Relaxed structures: amorphous Si0.6Nd0.4O1.8 on 4H-SiC

The learned potential PET-MAD made the insulator by melting and quenching. DFT then relaxed each cell, the stacks only partly.

A periodic stack with two interfaces, and hydrogen caps where the channel is cut (C120H24Nd14O75Si141), relaxed in r2SCAN:
374
Lattice="9.2284 5.328 0 -9.2284 5.328 0 0 0 45.6088" pbc="T T T"
Si -4.636 2.686 0.006
Si -4.608 7.978 0.02
Si 0.003 10.64 0.007
Si -1.477 2.63 0.064
Si 1.551 2.664 0.051
Si 3.083 5.314 0.084
C -3.065 7.049 0.516
C -3.075 1.796 0.618
C -4.647 4.443 0.633
C -1.528 4.416 0.624
C 4.661 4.442 0.61
C 1.506 4.455 0.628
C -6.139 7.104 0.64
C 0.029 7.115 0.621
C 3.085 7.091 0.607
C 1.554 9.743 0.567
C -1.544 9.755 0.622
C 0.044 1.756 0.671
Si -3.079 1.779 2.511
Si 0.014 1.772 2.535
Si -4.623 4.444 2.509
Si -1.537 4.435 2.515
Si 1.524 4.443 2.519
Si 4.63 4.441 2.512
Si -6.151 7.097 2.517
Si -3.078 7.088 2.483
Si 0.011 7.109 2.506
Si 3.075 7.105 2.513
Si -1.541 9.764 2.508
Si 1.543 9.76 2.48
C -1.538 0.888 3.142
C 1.538 0.888 3.142
C -6.152 3.552 3.142
C -3.076 3.552 3.142
C 0 3.552 3.142
C 3.076 3.552 3.142
C 6.152 3.552 3.142
C -4.614 6.216 3.142
C -1.538 6.216 3.142
C 1.538 6.216 3.142
C 4.614 6.216 3.142
C 0 8.88 3.142
Si -1.538 0.888 5.036
Si 1.538 0.888 5.036
Si -6.152 3.552 5.036
Si -3.076 3.552 5.036
Si 0 3.552 5.036
Si 3.076 3.552 5.036
Si 6.152 3.552 5.036
Si -4.614 6.216 5.036
Si -1.538 6.216 5.036
Si 1.538 6.216 5.036
Si 4.614 6.216 5.036
Si 0 8.88 5.036
C -3.076 1.776 5.666
C 0 1.776 5.666
C 3.076 1.776 5.666
C -7.69 4.44 5.666
C -4.614 4.44 5.666
C -1.538 4.44 5.666
C 1.538 4.44 5.666
C 4.614 4.44 5.666
C 7.69 4.44 5.666
C -3.076 7.104 5.666
C 0 7.104 5.666
C 3.076 7.104 5.666
Si -3.076 1.776 7.554
Si 0 1.776 7.554
Si 3.076 1.776 7.554
Si -7.69 4.44 7.554
Si -4.614 4.44 7.554
Si -1.538 4.44 7.554
Si 1.538 4.44 7.554
Si 4.614 4.44 7.554
Si 7.69 4.44 7.554
Si -3.076 7.104 7.554
Si 0 7.104 7.554
Si 3.076 7.104 7.554
C 0 0 8.178
C -4.614 2.664 8.178
C -1.538 2.664 8.178
C 1.538 2.664 8.178
C 4.614 2.664 8.178
C -6.152 5.328 8.178
C -3.076 5.328 8.178
C 0 5.328 8.178
C 3.076 5.328 8.178
C 6.152 5.328 8.178
C -1.538 7.992 8.178
C 1.538 7.992 8.178
Si 0 0 10.071
Si -4.614 2.664 10.071
Si -1.538 2.664 10.071
Si 1.538 2.664 10.071
Si 4.614 2.664 10.071
Si -6.152 5.328 10.071
Si -3.076 5.328 10.071
Si 0 5.328 10.071
Si 3.076 5.328 10.071
Si 6.152 5.328 10.071
Si -1.538 7.992 10.071
Si 1.538 7.992 10.071
C -3.076 1.776 10.702
C 0 1.776 10.702
C 3.076 1.776 10.702
C -7.69 4.44 10.702
C -4.614 4.44 10.702
C -1.538 4.44 10.702
C 1.538 4.44 10.702
C 4.614 4.44 10.702
C 7.69 4.44 10.702
C -3.076 7.104 10.702
C 0 7.104 10.702
C 3.076 7.104 10.702
H -3.076 1.776 11.772
H 0 1.776 11.772
H 3.076 1.776 11.772
H -7.69 4.44 11.772
H -4.614 4.44 11.772
H -1.538 4.44 11.772
H 1.538 4.44 11.772
H 4.614 4.44 11.772
H 7.69 4.44 11.772
H -3.076 7.104 11.772
H 0 7.104 11.772
H 3.076 7.104 11.772
H -3.076 1.776 15.632
H 0 1.776 15.632
H 3.076 1.776 15.632
H -7.69 4.44 15.632
H -4.614 4.44 15.632
H -1.538 4.44 15.632
H 1.538 4.44 15.632
H 4.614 4.44 15.632
H 7.69 4.44 15.632
H -3.076 7.104 15.632
H 0 7.104 15.632
H 3.076 7.104 15.632
C -3.076 1.776 16.702
C 0 1.776 16.702
C 3.076 1.776 16.702
C -7.69 4.44 16.702
C -4.614 4.44 16.702
C -1.538 4.44 16.702
C 1.538 4.44 16.702
C 4.614 4.44 16.702
C 7.69 4.44 16.702
C -3.076 7.104 16.702
C 0 7.104 16.702
C 3.076 7.104 16.702
Si 0 0 17.333
Si -4.614 2.664 17.333
Si -1.538 2.664 17.333
Si 1.538 2.664 17.333
Si 4.614 2.664 17.333
Si -6.152 5.328 17.333
Si -3.076 5.328 17.333
Si 0 5.328 17.333
Si 3.076 5.328 17.333
Si 6.152 5.328 17.333
Si -1.538 7.992 17.333
Si 1.538 7.992 17.333
C 0 0 19.227
C -4.614 2.664 19.227
C -1.538 2.664 19.227
C 1.538 2.664 19.227
C 4.614 2.664 19.227
C -6.152 5.328 19.227
C -3.076 5.328 19.227
C 0 5.328 19.227
C 3.076 5.328 19.227
C 6.152 5.328 19.227
C -1.538 7.992 19.227
C 1.538 7.992 19.227
Si -3.076 1.776 19.85
Si 0 1.776 19.85
Si 3.076 1.776 19.85
Si -7.69 4.44 19.85
Si -4.614 4.44 19.85
Si -1.538 4.44 19.85
Si 1.538 4.44 19.85
Si 4.614 4.44 19.85
Si 7.69 4.44 19.85
Si -3.076 7.104 19.85
Si 0 7.104 19.85
Si 3.076 7.104 19.85
C -3.076 1.776 21.738
C 0 1.776 21.738
C 3.076 1.776 21.738
C -7.69 4.44 21.738
C -4.614 4.44 21.738
C -1.538 4.44 21.738
C 1.538 4.44 21.738
C 4.614 4.44 21.738
C 7.69 4.44 21.738
C -3.076 7.104 21.738
C 0 7.104 21.738
C 3.076 7.104 21.738
Si -1.538 0.888 22.369
Si 1.538 0.888 22.369
Si -6.152 3.552 22.369
Si -3.076 3.552 22.369
Si 0 3.552 22.369
Si 3.076 3.552 22.369
Si 6.152 3.552 22.369
Si -4.614 6.216 22.369
Si -1.538 6.216 22.369
Si 1.538 6.216 22.369
Si 4.614 6.216 22.369
Si 0 8.88 22.369
C -1.538 0.888 24.262
C 1.538 0.888 24.262
C -6.152 3.552 24.262
C -3.076 3.552 24.262
C 0 3.552 24.262
C 3.076 3.552 24.262
C 6.152 3.552 24.262
C -4.614 6.216 24.262
C -1.538 6.216 24.262
C 1.538 6.216 24.262
C 4.614 6.216 24.262
C 0 8.88 24.262
Si -3.069 1.778 24.911
Si -0.002 1.778 24.909
Si -7.691 4.44 24.867
Si -4.608 4.436 24.925
Si -1.539 4.44 24.9
Si 1.529 4.434 24.896
Si 4.61 4.436 24.886
Si 7.683 4.443 24.899
Si -6.15 7.096 24.893
Si -3.09 7.112 24.899
Si 0.005 7.105 24.878
Si 3.083 7.114 24.893
C 1.526 9.766 26.726
C -3.044 1.783 26.805
C -0.007 1.781 26.819
C 1.51 4.424 26.79
C 4.586 4.439 26.751
C -1.544 4.459 26.792
C 7.664 4.455 26.818
C -6.154 7.07 26.773
C -3.116 7.14 26.794
C 0.007 7.117 26.759
C 3.092 7.139 26.777
C -4.596 4.431 26.89
Si 1.554 2.634 27.417
Si 4.545 2.695 27.45
Si -6.177 5.294 27.403
Si -0.004 5.346 27.389
Si 3.05 5.347 27.359
Si 6.093 5.33 27.406
Si 9.224 5.325 27.377
Si -3.06 5.375 27.423
Si -1.55 8.006 27.363
Si 1.544 8.002 27.367
Si -1.513 2.699 27.488
Si 4.66 7.951 27.483
O 2.959 5.447 28.925
O 1.7 2.509 29.03
O 5.888 5.35 29.024
O -1.525 7.841 29
O 0.163 10.497 29.012
O 4.299 2.751 29.085
O -1.398 2.852 29.102
O -6.361 5.067 29.058
O -2.856 5.582 29.079
O -0.161 5.557 29.063
O 4.832 7.784 29.135
O 1.525 8.171 29.055
Si -1.506 6.342 29.641
Si 1.461 9.74 29.682
Si 2.96 2.697 30.084
Si 5.353 6.483 30.086
Si -1.595 2.817 30.77
Nd 2.088 6.134 30.798
O 6.779 6.711 30.901
O 2.435 3.908 31.048
O 4.261 6.245 31.202
O -1.295 6.507 31.207
O -6.027 6.839 31.165
O 1.309 9.764 31.242
O -2.578 3.977 31.271
O -0.238 2.446 31.572
Nd -4.645 4.928 31.625
Nd 8.545 5.442 32.179
Si -1.755 7.135 32.659
O -1.474 8.693 32.745
O -5.717 3.391 32.82
O -3.37 6.753 32.844
Nd 1.942 2.692 33.007
O 1.601 6.788 33.21
O 4.164 3.585 33.404
O -0.925 6.235 33.722
O 7.151 6.324 33.887
Si 2.509 8.04 33.863
Si -4.293 7.61 34.011
O 1.152 4.431 34.24
O 0.472 1.096 34.285
Si 0.582 5.917 34.267
O -5.534 6.581 34.317
O 1.457 9.02 34.568
Nd 5.209 5.19 34.769
O 3.432 7.184 34.987
Si -0.993 1.337 35.068
O -3.222 8.222 35.056
Nd -7.016 5.444 35.84
O 0.593 6.48 35.777
O -1.017 2.704 35.919
Nd -0.738 8.52 36.125
O 7.893 5.499 36.193
Si 3.927 7.663 36.506
O 3.885 4.462 36.556
O 5.361 6.913 36.61
O -5.403 3.942 36.654
Nd 1.856 5.091 37.196
O 1.004 9.292 37.419
O 2.946 7.085 37.684
Nd -2.066 2.183 37.853
O -2.095 8.354 37.885
O -6.985 6.448 37.966
Nd 5.254 4.231 38.446
O 0.786 3.243 38.767
Nd 2.647 9.095 38.831
O -0.016 5.701 38.889
O -3.969 3.267 39.085
Si 1.364 1.692 39.162
O -0.171 1.107 39.278
O 3.034 4.724 39.458
O 6.693 5.751 39.462
O -3.398 5.846 39.648
Si -0.054 4.341 39.717
Nd -1.463 7.444 39.815
O -1.608 3.841 39.979
Si -3.258 4.309 40.046
Si 8.078 5.52 40.233
O -3.535 8.437 40.375
O -0.412 9.461 40.482
O 2.136 1.344 40.558
Si 2.453 4.798 40.929
O 0.852 4.408 41.06
O 2.251 8.745 41.379
Nd -4.422 6.91 41.542
O -4.083 4.388 41.56
O 2.657 6.209 41.715
O -1.065 0.855 41.774
O 3.189 3.646 41.88
O 0.229 7.147 41.944
O -2.149 6.405 42.002
O -2.964 2.363 42.279
Nd -7.924 5.311 42.32
Si 1.803 7.475 42.256
Si -3.733 3.611 42.966
Si -0.944 6.683 42.995
Si -1.96 1.337 43.059
Si 3.063 3.612 43.474
O -3.133 4.807 43.946
O -6.2 5.441 43.884
O 6.376 5.572 43.917
O 1.707 7.88 43.865
O -0.111 0.063 44.025
O -4.751 2.821 43.973
O 1.75 2.791 43.995
O 4.414 2.78 43.951
O -0.269 5.526 43.958
O -1.389 7.919 43.974
O -1.318 2.465 44.057
O 3.075 5.109 44.063
Si -6.162 5.346 45.505
Si 1.573 7.97 45.527
Si -3.095 5.202 45.569
Si -0.042 5.357 45.591
Si 6.201 5.366 45.562
Si -1.504 7.989 45.603

A periodic stack with two interfaces, and hydrogen caps where the channel is cut (C120H24Nd14O75Si141), relaxed in r2SCAN:
374
Lattice="9.2284 5.328 0 -9.2284 5.328 0 0 0 45.7162" pbc="T T T"
Si 1.479 2.648 0.043
Si -4.613 2.67 0.027
Si -1.544 2.675 0.04
Si -6.166 5.316 0.033
Si -3.105 5.347 0.039
Si 3.106 5.296 -0.004
C 3.045 1.774 0.6
C 1.544 4.435 0.615
C 4.638 4.443 0.599
C -1.539 4.473 0.578
C 7.682 4.456 0.583
C -3.133 7.117 0.606
C -0.029 7.111 0.641
C 3.056 7.096 0.554
C 6.142 7.104 0.59
C 1.509 9.763 0.555
C -0.028 1.778 0.7
C -4.625 4.442 0.682
Si -0.007 1.772 2.543
Si 3.073 1.776 2.512
Si -4.614 4.44 2.541
Si -1.537 4.448 2.504
Si 1.54 4.438 2.512
Si 4.627 4.439 2.493
Si 7.688 4.447 2.481
Si -3.091 7.109 2.509
Si -0.004 7.107 2.513
Si 3.072 7.1 2.492
Si 6.152 7.096 2.493
Si 1.527 9.764 2.491
C -1.538 0.888 3.142
C 1.538 0.888 3.142
C -6.152 3.552 3.142
C -3.076 3.552 3.142
C 0 3.552 3.142
C 3.076 3.552 3.142
C 6.152 3.552 3.142
C -4.614 6.216 3.142
C -1.538 6.216 3.142
C 1.538 6.216 3.142
C 4.614 6.216 3.142
C 0 8.88 3.142
Si -1.538 0.888 5.036
Si 1.538 0.888 5.036
Si -6.152 3.552 5.036
Si -3.076 3.552 5.036
Si 0 3.552 5.036
Si 3.076 3.552 5.036
Si 6.152 3.552 5.036
Si -4.614 6.216 5.036
Si -1.538 6.216 5.036
Si 1.538 6.216 5.036
Si 4.614 6.216 5.036
Si 0 8.88 5.036
C -3.076 1.776 5.666
C 0 1.776 5.666
C 3.076 1.776 5.666
C -7.69 4.44 5.666
C -4.614 4.44 5.666
C -1.538 4.44 5.666
C 1.538 4.44 5.666
C 4.614 4.44 5.666
C 7.69 4.44 5.666
C -3.076 7.104 5.666
C 0 7.104 5.666
C 3.076 7.104 5.666
Si -3.076 1.776 7.554
Si 0 1.776 7.554
Si 3.076 1.776 7.554
Si -7.69 4.44 7.554
Si -4.614 4.44 7.554
Si -1.538 4.44 7.554
Si 1.538 4.44 7.554
Si 4.614 4.44 7.554
Si 7.69 4.44 7.554
Si -3.076 7.104 7.554
Si 0 7.104 7.554
Si 3.076 7.104 7.554
C 0 0 8.178
C -4.614 2.664 8.178
C -1.538 2.664 8.178
C 1.538 2.664 8.178
C 4.614 2.664 8.178
C -6.152 5.328 8.178
C -3.076 5.328 8.178
C 0 5.328 8.178
C 3.076 5.328 8.178
C 6.152 5.328 8.178
C -1.538 7.992 8.178
C 1.538 7.992 8.178
Si 0 0 10.071
Si -4.614 2.664 10.071
Si -1.538 2.664 10.071
Si 1.538 2.664 10.071
Si 4.614 2.664 10.071
Si -6.152 5.328 10.071
Si -3.076 5.328 10.071
Si 0 5.328 10.071
Si 3.076 5.328 10.071
Si 6.152 5.328 10.071
Si -1.538 7.992 10.071
Si 1.538 7.992 10.071
C -3.076 1.776 10.702
C 0 1.776 10.702
C 3.076 1.776 10.702
C -7.69 4.44 10.702
C -4.614 4.44 10.702
C -1.538 4.44 10.702
C 1.538 4.44 10.702
C 4.614 4.44 10.702
C 7.69 4.44 10.702
C -3.076 7.104 10.702
C 0 7.104 10.702
C 3.076 7.104 10.702
H -3.076 1.776 11.772
H 0 1.776 11.772
H 3.076 1.776 11.772
H -7.69 4.44 11.772
H -4.614 4.44 11.772
H -1.538 4.44 11.772
H 1.538 4.44 11.772
H 4.614 4.44 11.772
H 7.69 4.44 11.772
H -3.076 7.104 11.772
H 0 7.104 11.772
H 3.076 7.104 11.772
H -3.076 1.776 15.632
H 0 1.776 15.632
H 3.076 1.776 15.632
H -7.69 4.44 15.632
H -4.614 4.44 15.632
H -1.538 4.44 15.632
H 1.538 4.44 15.632
H 4.614 4.44 15.632
H 7.69 4.44 15.632
H -3.076 7.104 15.632
H 0 7.104 15.632
H 3.076 7.104 15.632
C -3.076 1.776 16.702
C 0 1.776 16.702
C 3.076 1.776 16.702
C -7.69 4.44 16.702
C -4.614 4.44 16.702
C -1.538 4.44 16.702
C 1.538 4.44 16.702
C 4.614 4.44 16.702
C 7.69 4.44 16.702
C -3.076 7.104 16.702
C 0 7.104 16.702
C 3.076 7.104 16.702
Si 0 0 17.333
Si -4.614 2.664 17.333
Si -1.538 2.664 17.333
Si 1.538 2.664 17.333
Si 4.614 2.664 17.333
Si -6.152 5.328 17.333
Si -3.076 5.328 17.333
Si 0 5.328 17.333
Si 3.076 5.328 17.333
Si 6.152 5.328 17.333
Si -1.538 7.992 17.333
Si 1.538 7.992 17.333
C 0 0 19.227
C -4.614 2.664 19.227
C -1.538 2.664 19.227
C 1.538 2.664 19.227
C 4.614 2.664 19.227
C -6.152 5.328 19.227
C -3.076 5.328 19.227
C 0 5.328 19.227
C 3.076 5.328 19.227
C 6.152 5.328 19.227
C -1.538 7.992 19.227
C 1.538 7.992 19.227
Si -3.076 1.776 19.85
Si 0 1.776 19.85
Si 3.076 1.776 19.85
Si -7.69 4.44 19.85
Si -4.614 4.44 19.85
Si -1.538 4.44 19.85
Si 1.538 4.44 19.85
Si 4.614 4.44 19.85
Si 7.69 4.44 19.85
Si -3.076 7.104 19.85
Si 0 7.104 19.85
Si 3.076 7.104 19.85
C -3.076 1.776 21.738
C 0 1.776 21.738
C 3.076 1.776 21.738
C -7.69 4.44 21.738
C -4.614 4.44 21.738
C -1.538 4.44 21.738
C 1.538 4.44 21.738
C 4.614 4.44 21.738
C 7.69 4.44 21.738
C -3.076 7.104 21.738
C 0 7.104 21.738
C 3.076 7.104 21.738
Si -1.538 0.888 22.369
Si 1.538 0.888 22.369
Si -6.152 3.552 22.369
Si -3.076 3.552 22.369
Si 0 3.552 22.369
Si 3.076 3.552 22.369
Si 6.152 3.552 22.369
Si -4.614 6.216 22.369
Si -1.538 6.216 22.369
Si 1.538 6.216 22.369
Si 4.614 6.216 22.369
Si 0 8.88 22.369
C -1.538 0.888 24.262
C 1.538 0.888 24.262
C -6.152 3.552 24.262
C -3.076 3.552 24.262
C 0 3.552 24.262
C 3.076 3.552 24.262
C 6.152 3.552 24.262
C -4.614 6.216 24.262
C -1.538 6.216 24.262
C 1.538 6.216 24.262
C 4.614 6.216 24.262
C 0 8.88 24.262
Si -3.076 1.778 24.888
Si 0.01 1.779 24.943
Si -4.605 4.448 24.91
Si -1.551 4.429 24.938
Si 1.549 4.441 24.9
Si 4.614 4.439 24.882
Si -6.149 7.098 24.879
Si -3.075 7.094 24.897
Si 0.002 7.101 24.863
Si 3.071 7.107 24.889
Si -1.525 9.765 24.889
Si 1.536 9.759 24.899
C -6.128 7.083 26.734
C 0.001 7.079 26.719
C 1.582 4.449 26.804
C 4.631 4.429 26.774
C -4.591 4.458 26.79
C -3.058 7.095 26.8
C 3.069 7.114 26.775
C 6.15 7.089 26.763
C 1.534 9.735 26.787
C -1.495 9.759 26.793
C 0.041 1.787 26.927
C -1.552 4.407 26.903
Si 6.18 5.309 27.33
Si -1.515 7.97 27.339
Si -4.626 2.683 27.391
Si -6.16 5.31 27.404
Si 0.023 5.304 27.363
Si 3.131 5.367 27.41
Si -4.604 7.965 27.356
Si 1.518 7.96 27.407
Si -1.575 2.608 27.506
Si 1.661 2.687 27.456
Si -9.175 5.305 27.475
Si -3.098 5.348 27.567
O -4.68 2.702 28.99
O 2.076 2.864 29.04
O -6.276 5.296 28.992
O 6.295 5.296 28.975
O 0.067 5.487 28.992
O -1.367 7.823 29.023
O -4.61 7.939 29.001
O 3.305 5.474 29.052
O 1.267 7.806 29.065
O 0.083 10.557 29.124
O -1.8 2.357 29.165
O -3.198 5.49 29.219
Si -0.037 6.98 29.643
Si 6.755 6.46 30.013
Si 3.348 2.986 30.102
Nd -4.964 4.335 30.465
Si 4.021 5.663 30.511
Si -9.13 5.328 30.736
O 4.445 4.108 30.827
O 5.369 6.592 30.907
Nd -2.941 7.355 30.907
O 7.817 5.87 31.099
O -5.524 6.923 31.079
O -0.492 6.709 31.151
O 1.148 0.998 31.412
O 2.156 3.396 31.428
O 0.283 9.247 31.528
O 2.977 6.249 31.57
Si 2.337 1.887 32.045
O -6.403 3.855 32.323
O -3.562 3.959 32.535
Nd 0.97 5.285 32.544
Si 1.285 8.928 32.835
O -0.814 3.908 32.865
O -3.178 7.449 33.175
Nd 4.231 7.462 33.238
Si -2.258 3.597 33.467
O 1.203 7.446 33.488
O 2.61 1.777 33.575
O -2.557 1.997 33.845
O 0.883 9.985 34.004
O 2.568 5.331 34.489
O 4.771 3.843 34.745
Nd 8.099 5.698 34.673
Si -3.507 7.825 34.699
O -2.366 4.394 34.935
Nd -6.307 5.488 35.107
O 3.469 8.54 35.062
O -2.082 8.41 35.412
Si 3.483 4.453 35.519
O -4.141 6.73 35.744
O 0.805 1.289 35.884
O 0.023 3.827 35.885
Nd 2.063 7.166 36.004
O -0.719 6.216 36.074
O 2.589 3.256 36.235
Si -1.347 4.671 36.157
Si 1.059 2.771 36.544
O 3.943 5.56 36.617
Si -1.162 7.724 36.589
O 7.373 5.851 36.727
O 0.196 8.568 36.81
O -6.462 5.205 37.483
O -2.04 4.387 37.599
Nd 0.114 0.239 38.018
Nd 5.604 6.637 37.992
O -1.87 7.517 38.039
O 3.323 7.888 37.973
O 0.709 2.578 38.11
Nd -3.924 6.365 38.155
Si -6.357 3.983 38.571
O -1.364 1.132 39.422
O 1.44 9.221 39.364
O -5.071 4.587 39.452
O -4.627 7.937 39.613
Nd -0.949 3.35 39.66
O 5.553 5.161 39.655
O 3.061 4.88 39.937
Nd -0.206 7.605 39.904
Si 4.473 4.097 40.156
O 0.503 5.056 40.232
O -3.254 2.831 40.291
O -2.809 5.478 40.344
Si -3.892 4.279 40.556
O -1.688 8.909 40.946
Si 1.882 4.977 41.042
Nd 6.99 5.705 41.541
O 4.774 4.069 41.849
O -0.357 1.916 41.878
O -4.643 4.494 41.969
O 1.92 6.321 41.981
O 2.299 3.755 42.08
O -0.503 6.898 42.058
Nd -2.764 7.364 42.313
Si 3.612 3.935 43.056
Si 0.717 6.662 43.075
Si -0.054 1.891 43.445
Si -4.662 4.435 43.554
O 6.199 5.377 43.928
O -0.05 0.334 44.044
O 4.349 2.757 43.974
O 1.33 7.849 44.02
O 1.303 2.544 44.119
O -1.344 2.656 44.13
O -4.583 2.915 44.1
O 3.223 5.133 44.068
O -5.981 5.2 44.106
O -3.339 5.308 44.072
O 0.235 5.456 44.072
O -1.711 7.934 44.125
Si 6.172 5.34 45.53
Si -0.036 0.036 45.683
Si 4.557 2.687 45.689
Si 0.029 5.357 45.706
Si -1.58 8.005 45.709
Si 1.48 7.974 45.666
